Relaxed structures: P63/mmc Ti3Al(10-10) on F-43m AlSb(110)

4 cells of Ti3Al(10-10) on 4 of AlSb(110), with [1-213] along [1-1-2]; the film is strained by +3.7% and −2.4% in the plane and +0.0% along its normal. The learned potential PET-MAD placed the film on the substrate, for up to three pairs of terminations. DFT then relaxed up to 6 Å on each side of the interface, with the rest of the substrate held and the rest of the film rigid, and the same atoms of each slab alone.

The interface (68 Al, 44 Sb and 72 Ti atoms), relaxed in r2SCAN+rVV10:
184
Lattice="4.3594 6.1652 0 -13.0783 6.1652 0 0 0 50.4" pbc="T T F"
Sb -2.184 1.735 6.739
Sb -10.903 7.9 6.739
Sb -6.543 7.9 6.739
Sb -2.184 7.9 6.739
Al -0.007 0.486 7.549
Al -8.726 6.652 7.549
Al -4.366 6.652 7.549
Al -0.007 6.652 7.549
Al -2.177 3.056 9.067
Al -10.896 9.221 9.067
Al -6.537 9.221 9.067
Al -2.177 9.221 9.067
Sb -8.717 4.606 9.205
Sb -4.357 4.606 9.205
Sb 0.002 4.606 9.205
Sb -8.717 10.772 9.205
Sb -2.178 1.571 11.319
Sb -10.897 7.736 11.319
Sb -6.538 7.736 11.319
Sb -2.178 7.736 11.319
Al -0.001 0.021 11.365
Al -8.72 6.186 11.365
Al -4.36 6.186 11.365
Al -0.001 6.186 11.365
Al -6.539 3.083 13.522
Al -2.18 3.083 13.522
Al 2.18 3.083 13.522
Sb -8.719 4.624 13.522
Sb -4.359 4.624 13.522
Sb 0 4.624 13.522
Al -6.539 9.248 13.522
Sb -8.719 10.789 13.522
Al 0 0 15.702
Sb -2.18 1.541 15.702
Al -8.719 6.165 15.702
Al -4.359 6.165 15.702
Al 0 6.165 15.702
Sb -10.899 7.706 15.702
Sb -6.539 7.707 15.702
Sb -2.18 7.707 15.702
Al -6.539 3.083 17.881
Al -2.18 3.083 17.881
Al 2.18 3.083 17.881
Sb -8.719 4.624 17.881
Sb -4.359 4.624 17.881
Sb 0 4.624 17.881
Al -6.539 9.248 17.881
Sb -8.719 10.789 17.881
Al 0 0 20.061
Sb -2.18 1.541 20.061
Al -8.719 6.165 20.061
Al -4.359 6.165 20.061
Al 0 6.165 20.061
Sb -10.899 7.706 20.061
Sb -6.539 7.707 20.061
Sb -2.18 7.707 20.061
Al -6.539 3.083 22.241
Al -2.18 3.083 22.241
Al 2.18 3.083 22.241
Sb -8.719 4.624 22.241
Sb -4.359 4.624 22.241
Sb 0 4.624 22.241
Al -6.539 9.248 22.241
Sb -8.719 10.789 22.241
Al 0.034 6.274 24.336
Sb -6.548 7.61 24.312
Sb -2.097 1.606 24.433
Al -8.746 6.142 24.417
Sb -2.253 7.607 24.35
Al -4.396 6.025 24.473
Al -13.024 6.186 24.469
Sb -10.874 7.762 24.473
Al -6.614 9.249 26.357
Al 2.179 3.401 26.463
Sb -8.703 4.441 26.475
Al -1.97 3.251 26.558
Sb -4.436 4.308 26.557
Sb 0.069 5.025 26.635
Al -2.267 8.915 26.644
Sb -8.65 10.977 26.833
Sb -6.928 7.322 28.222
Sb -1.519 1.763 28.712
Sb -2.564 7.116 28.747
Al -4.915 5.578 28.824
Al 0.236 6.829 28.796
Al -8.714 5.348 28.965
Sb -11.121 8.828 28.993
Al -6.986 10.276 29.158
Ti 3.484 5.35 29.831
Ti -2.054 4.419 30.264
Ti -8.659 7.898 30.312
Al -4.759 3.551 30.531
Al -11.262 6.554 30.51
Ti -3.154 9.254 30.494
Al 0.718 4.984 30.578
Al -5.838 8.322 30.591
Ti -6.666 5.663 31.078
Ti -2.87 1.557 31.164
Ti -0.205 2.37 31.189
Ti -1.157 7.055 31.211
Ti -3.859 6.27 31.259
Ti -9.426 4.728 31.352
Ti -10.495 9.335 31.539
Ti -7.839 10.243 31.551
Ti -6.09 3.219 32.898
Ti -3.346 3.902 32.884
Ti -0.668 4.722 32.894
Ti 2.119 5.482 32.885
Ti -12.709 6.329 32.919
Ti -9.96 7.002 32.944
Ti -7.252 7.821 32.916
Ti -4.5 8.537 32.937
Al -5.297 5.865 33.703
Al 0.157 7.398 33.718
Ti -1.494 2.019 33.817
Al 1.192 2.787 33.791
Ti -8.011 5.075 33.787
Ti -2.575 6.623 33.81
Al -6.387 10.503 33.825
Ti -9.147 9.708 33.928
Ti -4.757 3.557 35.358
Al -2.032 4.327 35.409
Ti 0.692 5.098 35.358
Al 3.417 5.868 35.409
Ti -11.296 6.639 35.358
Al -8.571 7.41 35.409
Ti -5.847 8.181 35.358
Al -3.122 8.951 35.409
Ti -2.837 1.653 36.238
Ti -0.146 2.374 36.235
Ti -9.376 4.735 36.238
Ti -6.686 5.457 36.235
Ti -3.927 6.277 36.238
Ti -1.236 6.998 36.235
Ti -10.466 9.359 36.238
Ti -7.775 10.081 36.235
Ti -6.139 3.148 37.901
Ti -3.377 3.964 37.901
Ti -0.69 4.69 37.901
Ti 2.072 5.506 37.901
Ti -12.678 6.231 37.901
Ti -9.916 7.047 37.901
Ti -7.229 7.772 37.901
Ti -4.467 8.588 37.901
Al -1.489 2.013 38.728
Al -8.029 5.095 38.728
Al -2.579 6.636 38.728
Al -9.118 9.719 38.728
Ti 1.235 2.786 38.78
Ti -5.304 5.868 38.78
Ti 0.145 7.41 38.78
Ti -6.394 10.492 38.78
Ti -2.032 4.326 40.33
Ti 3.417 5.868 40.33
Ti -8.572 7.409 40.33
Ti -3.122 8.95 40.33
Al -4.758 3.556 40.369
Al 0.691 5.098 40.369
Al -11.298 6.639 40.369
Al -5.848 8.18 40.369
Ti -2.841 1.603 41.213
Ti -0.141 2.423 41.22
Ti -9.38 4.686 41.213
Ti -6.68 5.505 41.22
Ti -3.931 6.227 41.213
Ti -1.23 7.046 41.22
Ti -10.47 9.31 41.213
Ti -7.77 10.129 41.22
Ti -6.097 3.213 42.83
Ti -3.4 3.905 42.824
Ti -0.648 4.755 42.83
Ti 2.049 5.447 42.824
Ti -12.636 6.296 42.83
Ti -9.939 6.988 42.824
Ti -7.187 7.837 42.83
Ti -4.49 8.529 42.824
Al 1.238 2.787 43.641
Al -5.301 5.869 43.641
Al 0.148 7.411 43.641
Al -6.391 10.493 43.641
Ti -1.486 2.013 43.695
Ti -8.026 5.095 43.695
Ti -2.576 6.636 43.695
Ti -9.115 9.719 43.695

The strained slab of P63/mmc Ti3Al(10-10) alone (24 Al and 72 Ti atoms), relaxed in r2SCAN+rVV10:
96
Lattice="4.3594 6.1652 0 -13.0783 6.1652 0 0 0 26.88" pbc="T T F"
Ti -2.031 4.314 6.804
Ti 3.418 5.856 6.804
Ti -8.57 7.397 6.804
Ti -3.121 8.938 6.805
Al -4.756 3.545 6.868
Al 0.693 5.087 6.868
Al -11.295 6.629 6.868
Al -5.846 8.169 6.868
Ti -2.836 1.569 7.678
Ti -0.139 2.442 7.68
Ti -9.375 4.651 7.678
Ti -6.678 5.524 7.68
Ti -3.926 6.192 7.678
Ti -1.229 7.065 7.68
Ti -10.464 9.275 7.679
Ti -7.768 10.148 7.679
Ti -6.127 3.202 9.318
Ti -3.382 3.893 9.317
Ti -0.678 4.744 9.318
Ti 2.067 5.434 9.317
Ti -12.667 6.285 9.318
Ti -9.921 6.975 9.317
Ti -7.217 7.826 9.318
Ti -4.472 8.516 9.316
Al 1.239 2.776 10.113
Al -5.3 5.859 10.113
Al 0.149 7.401 10.113
Al -6.39 10.483 10.113
Ti -1.487 2.006 10.196
Ti -8.026 5.088 10.196
Ti -2.576 6.63 10.196
Ti -9.116 9.712 10.196
Ti -4.753 3.548 11.73
Ti 0.696 5.09 11.73
Ti -11.292 6.631 11.73
Ti -5.843 8.172 11.73
Al -2.028 4.319 11.781
Al 3.422 5.86 11.781
Al -8.567 7.401 11.781
Al -3.118 8.943 11.781
Ti -2.833 1.644 12.61
Ti -0.142 2.366 12.607
Ti -9.372 4.727 12.61
Ti -6.681 5.449 12.607
Ti -3.923 6.268 12.61
Ti -1.232 6.99 12.607
Ti -10.462 9.351 12.61
Ti -7.771 10.073 12.607
Ti -6.135 3.14 14.273
Ti -3.373 3.956 14.273
Ti -0.686 4.681 14.273
Ti 2.077 5.497 14.273
Ti -12.674 6.223 14.273
Ti -9.912 7.039 14.273
Ti -7.225 7.764 14.273
Ti -4.462 8.58 14.273
Al -1.485 2.004 15.101
Al -8.024 5.087 15.101
Al -2.575 6.628 15.101
Al -9.114 9.711 15.101
Ti 1.239 2.778 15.152
Ti -5.3 5.86 15.152
Ti 0.149 7.401 15.152
Ti -6.39 10.484 15.152
Al -4.754 3.548 16.741
Ti -2.028 4.318 16.702
Al 0.695 5.089 16.741
Ti 3.421 5.859 16.702
Al -11.293 6.631 16.741
Ti -8.567 7.401 16.702
Al -5.844 8.172 16.741
Ti -3.118 8.942 16.702
Ti -2.837 1.595 17.585
Ti -0.136 2.414 17.592
Ti -9.376 4.678 17.585
Ti -6.676 5.497 17.592
Ti -3.927 6.219 17.585
Ti -1.226 7.038 17.592
Ti -10.466 9.302 17.585
Ti -7.765 10.121 17.592
Ti -6.093 3.205 19.202
Ti -3.396 3.897 19.197
Ti -0.644 4.746 19.202
Ti 2.054 5.438 19.197
Ti -12.632 6.287 19.202
Ti -9.935 6.98 19.197
Ti -7.183 7.829 19.202
Ti -4.486 8.521 19.197
Al 1.243 2.779 20.013
Al -5.297 5.861 20.013
Al 0.153 7.402 20.013
Al -6.386 10.485 20.013
Ti -1.482 2.004 20.067
Ti -8.021 5.087 20.067
Ti -2.572 6.628 20.067
Ti -9.111 9.711 20.067

The interface (68 Al, 44 Sb and 72 Ti atoms), relaxed in r2SCAN+rVV10:
184
Lattice="4.3594 6.1652 0 -13.0783 6.1652 0 0 0 50.4" pbc="T T F"
Sb -2.184 1.735 6.673
Sb -10.903 7.9 6.673
Sb -6.543 7.9 6.673
Sb -2.184 7.9 6.673
Al -0.007 0.486 7.483
Al -8.726 6.652 7.483
Al -4.366 6.652 7.483
Al -0.007 6.652 7.483
Al -2.177 3.056 9.001
Al -10.896 9.221 9.001
Al -6.537 9.221 9.001
Al -2.177 9.221 9.001
Sb -8.717 4.606 9.14
Sb -4.357 4.606 9.14
Sb 0.002 4.606 9.14
Sb -8.717 10.772 9.14
Al -0.001 0.021 11.299
Sb -2.178 1.571 11.254
Al -8.72 6.186 11.299
Al -4.36 6.186 11.299
Al -0.001 6.186 11.299
Sb -10.897 7.736 11.254
Sb -6.538 7.736 11.254
Sb -2.178 7.736 11.254
Al -6.539 3.083 13.456
Al -2.18 3.083 13.456
Al 2.18 3.083 13.456
Sb -8.719 4.624 13.456
Sb -4.359 4.624 13.456
Sb 0 4.624 13.456
Al -6.539 9.248 13.456
Sb -8.719 10.789 13.456
Al 0 0 15.636
Sb -2.18 1.541 15.636
Al -8.719 6.165 15.636
Al -4.359 6.165 15.636
Al 0 6.165 15.636
Sb -10.899 7.706 15.636
Sb -6.539 7.707 15.636
Sb -2.18 7.707 15.636
Al -6.539 3.083 17.816
Al -2.18 3.083 17.816
Al 2.18 3.083 17.816
Sb -8.719 4.624 17.816
Sb -4.359 4.624 17.816
Sb 0 4.624 17.816
Al -6.539 9.248 17.816
Sb -8.719 10.789 17.816
Al 0 0 19.995
Sb -2.18 1.541 19.995
Al -8.719 6.165 19.995
Al -4.359 6.165 19.995
Al 0 6.165 19.995
Sb -10.899 7.706 19.995
Sb -6.539 7.707 19.995
Sb -2.18 7.707 19.995
Al -6.539 3.083 22.175
Al -2.18 3.083 22.175
Al 2.18 3.083 22.175
Sb -8.719 4.624 22.175
Sb -4.359 4.624 22.175
Sb 0 4.624 22.175
Al -6.539 9.248 22.175
Sb -8.719 10.789 22.175
Sb -2.227 1.427 24.231
Al -4.358 6.239 24.279
Sb -10.857 7.68 24.268
Al -0.08 6.125 24.394
Al -13.055 6.178 24.351
Al -8.678 6.157 24.406
Sb -6.534 7.771 24.413
Sb -2.179 7.762 24.387
Al 2.208 3.207 26.28
Al -2.262 2.945 26.355
Sb -4.293 4.683 26.399
Al -6.507 3.205 26.529
Sb -0.098 4.478 26.528
Al -6.527 9.381 26.576
Sb -8.719 10.924 26.616
Sb -8.674 4.745 26.732
Sb 1.685 7.377 28.323
Sb -10.833 7.809 28.35
Al -4.066 6.309 28.49
Sb -6.37 7.861 28.895
Sb -2.039 8.226 28.938
Al -8.728 6.374 29.043
Al -8.65 12.111 29.087
Al -0.539 4.317 29.203
Ti -9.191 9.108 30.518
Ti -8.122 4.174 30.583
Ti 0 6.913 30.593
Ti -6.561 10.049 30.643
Ti -1.557 1.534 30.706
Ti 1.033 2.151 30.713
Ti -5.466 5.266 30.652
Ti -2.671 6.013 30.75
Al 1.928 4.902 31.368
Al -3.516 3.38 31.468
Al -10.058 6.393 31.465
Ti -7.423 7.134 31.506
Al -4.661 7.886 31.524
Ti -1.875 8.736 31.635
Ti -0.724 4.169 31.679
Ti -8.478 11.791 31.664
Ti -4.099 5.622 33.049
Ti 1.373 7.17 32.993
Ti -10.579 8.746 32.951
Ti -5.154 10.238 32.999
Al -6.826 4.87 33.098
Al -1.337 6.445 33.148
Al -7.884 9.47 33.074
Al -0.244 1.804 33.159
Ti -6.034 7.519 33.947
Ti -4.911 2.921 33.984
Ti -2.146 3.758 33.961
Ti 0.569 4.461 33.998
Ti 3.304 5.297 33.998
Ti -11.432 5.994 33.954
Ti -8.694 6.831 33.964
Ti -3.255 8.372 33.98
Ti -1.601 1.435 35.618
Ti 1.086 2.161 35.618
Ti -8.14 4.518 35.618
Ti -5.453 5.243 35.618
Ti -2.691 6.059 35.618
Ti -0.004 6.785 35.618
Ti -9.23 9.142 35.618
Ti -6.543 9.867 35.618
Al -0.803 4.107 36.445
Al -7.342 7.19 36.445
Al -1.893 8.731 36.445
Al -8.432 11.814 36.445
Ti -3.528 3.339 36.497
Ti 1.921 4.881 36.497
Ti -10.067 6.422 36.497
Ti -4.618 7.963 36.497
Ti -0.256 1.798 38.048
Ti -6.796 4.881 38.048
Ti -1.346 6.422 38.048
Ti -7.885 9.505 38.048
Al -4.071 5.651 38.098
Al 1.379 7.193 38.098
Al -10.61 8.734 38.098
Al -5.16 10.275 38.098
Ti -4.876 2.977 38.928
Ti -2.185 3.699 38.925
Ti 0.574 4.518 38.928
Ti 3.264 5.24 38.925
Ti -11.415 6.06 38.928
Ti -8.724 6.781 38.925
Ti -5.965 7.601 38.928
Ti -3.275 8.323 38.925
Ti -1.631 1.395 40.594
Ti 1.12 2.205 40.592
Ti -8.171 4.477 40.594
Ti -5.419 5.287 40.592
Ti -2.721 6.019 40.594
Ti 0.031 6.829 40.592
Ti -9.261 9.101 40.594
Ti -6.509 9.911 40.592
Al -3.526 3.34 41.379
Al 1.923 4.881 41.379
Al -10.065 6.422 41.379
Al -4.616 7.964 41.379
Ti -0.801 4.111 41.499
Ti -7.34 7.194 41.499
Ti -1.891 8.735 41.499
Ti -8.43 11.818 41.499
Ti -4.067 5.647 42.962
Ti 1.382 7.189 42.962
Ti -10.607 8.73 42.962
Ti -5.157 10.271 42.962
Al -0.253 1.796 43.115
Al -6.793 4.878 43.115
Al -1.343 6.42 43.115
Al -7.882 9.502 43.115
Ti -4.797 2.975 43.778
Ti -2.251 3.699 43.776
Ti 0.652 4.517 43.778
Ti 3.198 5.24 43.776
Ti -11.336 6.058 43.778
Ti -8.79 6.781 43.776
Ti -5.887 7.599 43.778
Ti -3.341 8.322 43.776

The strained slab of P63/mmc Ti3Al(10-10) alone (24 Al and 72 Ti atoms), relaxed in r2SCAN+rVV10:
96
Lattice="4.3594 6.1652 0 -13.0783 6.1652 0 0 0 26.88" pbc="T T F"
Ti -1.538 1.479 6.935
Ti 1.018 2.178 6.935
Ti -8.077 4.56 6.935
Ti -5.521 5.262 6.936
Ti -2.628 6.103 6.936
Ti -0.071 6.803 6.935
Ti -9.167 9.185 6.936
Ti -6.611 9.886 6.936
Al -3.529 3.37 7.569
Al 1.92 4.911 7.569
Al -10.068 6.452 7.569
Al -4.619 7.994 7.57
Ti -0.804 4.141 7.762
Ti -7.344 7.223 7.761
Ti -1.894 8.764 7.762
Ti -8.434 11.847 7.762
Ti -4.075 5.682 9.197
Ti 1.374 7.223 9.196
Ti -10.614 8.764 9.196
Ti -5.165 10.306 9.197
Al -0.26 1.828 9.322
Al -6.799 4.911 9.321
Al -1.35 6.452 9.322
Al -7.889 9.534 9.322
Ti -4.916 2.964 10.115
Ti -2.143 3.775 10.114
Ti 0.533 4.505 10.114
Ti 3.306 5.316 10.114
Ti -11.456 6.046 10.115
Ti -8.683 6.857 10.114
Ti -6.006 7.588 10.115
Ti -3.233 8.399 10.114
Ti -1.603 1.466 11.786
Ti 1.084 2.191 11.786
Ti -8.142 4.548 11.786
Ti -5.455 5.274 11.786
Ti -2.693 6.089 11.786
Ti -0.006 6.815 11.786
Ti -9.232 9.172 11.786
Ti -6.545 9.897 11.786
Al -0.805 4.138 12.613
Al -7.344 7.22 12.613
Al -1.895 8.761 12.613
Al -8.434 11.844 12.613
Ti -3.53 3.369 12.665
Ti 1.919 4.911 12.665
Ti -10.069 6.452 12.665
Ti -4.62 7.993 12.665
Ti -0.258 1.829 14.216
Ti -6.798 4.911 14.216
Ti -1.348 6.452 14.216
Ti -7.887 9.535 14.216
Al -4.073 5.681 14.266
Al 1.377 7.223 14.266
Al -10.612 8.764 14.266
Al -5.162 10.305 14.266
Ti -4.878 3.007 15.096
Ti -2.187 3.729 15.093
Ti 0.572 4.548 15.096
Ti 3.262 5.27 15.093
Ti -11.417 6.09 15.096
Ti -8.726 6.811 15.093
Ti -5.967 7.631 15.096
Ti -3.277 8.353 15.093
Ti -1.633 1.425 16.762
Ti 1.118 2.235 16.761
Ti -8.173 4.507 16.762
Ti -5.421 5.317 16.761
Ti -2.723 6.049 16.762
Ti 0.029 6.859 16.761
Ti -9.262 9.131 16.762
Ti -6.511 9.941 16.761
Al -3.528 3.37 17.547
Al 1.921 4.911 17.547
Al -10.068 6.452 17.547
Al -4.618 7.994 17.547
Ti -0.803 4.141 17.667
Ti -7.342 7.224 17.667
Ti -1.893 8.765 17.667
Ti -8.432 11.848 17.667
Ti -4.069 5.677 19.13
Ti 1.38 7.219 19.13
Ti -10.609 8.76 19.13
Ti -5.159 10.301 19.13
Al -0.255 1.826 19.284
Al -6.795 4.909 19.284
Al -1.345 6.45 19.284
Al -7.884 9.532 19.284
Ti -4.799 3.005 19.946
Ti -2.253 3.729 19.944
Ti 0.65 4.547 19.946
Ti 3.196 5.27 19.944
Ti -11.338 6.088 19.946
Ti -8.792 6.811 19.944
Ti -5.889 7.629 19.946
Ti -3.343 8.352 19.944
